Relaxed structures from a DFT study of these cases:
- bulk tetragonal (P4mm) BaTiO3; stress-free
- bulk rock-salt VN; stress-free
- a shorted capacitor of tetragonal (P4mm) BaTiO3 (001) between VN(001) electrodes; 17 cation planes thick, ending in BaO, rock-salt VN strained to fit the film, abrupt single-domain model

They can include metastable forms, forms that only their symmetry keeps from distorting, and reference structures, such as a clean host or a free molecule. Many lattices were held, and may come from another functional. Learned potentials proposed many of the starting structures, and made any amorphous part.

A periodic stack of film and electrode (9 Ba, 10 N, 25 O, 8 Ti and 10 V atoms), relaxed in r2SCAN+rVV10 with its third lattice vector free:
62
Lattice="3.9652 0 0 0 3.9652 0 0 0 46.8783" pbc="T T T"
Ba 0 0 0.085
O 1.983 0 1.89
O 0 1.983 1.89
Ti 1.983 1.983 2.152
O 1.983 1.983 3.933
Ba 0 0 4.149
O 1.983 0 6.05
O 0 1.983 6.05
Ti 1.983 1.983 6.253
O 1.983 1.983 8.057
Ba 0 0 8.228
O 1.983 0 10.158
O 0 1.983 10.158
Ti 1.983 1.983 10.334
O 1.983 1.983 12.15
Ba 0 0 12.303
O 1.983 0 14.245
O 0 1.983 14.245
Ti 1.983 1.983 14.407
O 1.983 1.983 16.23
Ba 0 0 16.376
O 1.983 0 18.326
O 0 1.983 18.326
Ti 1.983 1.983 18.482
O 1.983 1.983 20.309
Ba 0 0 20.449
O 1.983 0 22.404
O 0 1.983 22.404
Ti 1.983 1.983 22.557
O 1.983 1.983 24.387
Ba 0 0 24.523
O 1.983 0 26.484
O 0 1.983 26.484
Ti 1.983 1.983 26.631
O 1.983 1.983 28.462
Ba 0 0 28.596
O 1.983 0 30.591
O 0 1.983 30.591
Ti 1.983 1.983 30.727
O 1.983 1.983 32.527
Ba 0 0 32.67
N 1.983 0 35.444
N 0 1.983 35.444
V 1.983 1.983 35.809
V 0 0 35.887
V 1.983 0 37.647
V 0 1.983 37.647
N 0 0 37.818
N 1.983 1.983 37.798
N 1.983 0 39.806
N 0 1.983 39.806
V 0 0 40.005
V 1.983 1.983 40.077
V 1.983 0 41.936
V 0 1.983 41.936
N 0 0 41.976
N 1.983 1.983 42.109
V 0 0 43.856
N 1.983 0 44.111
N 0 1.983 44.111
V 1.983 1.983 44.568
O 1.983 1.983 46.358
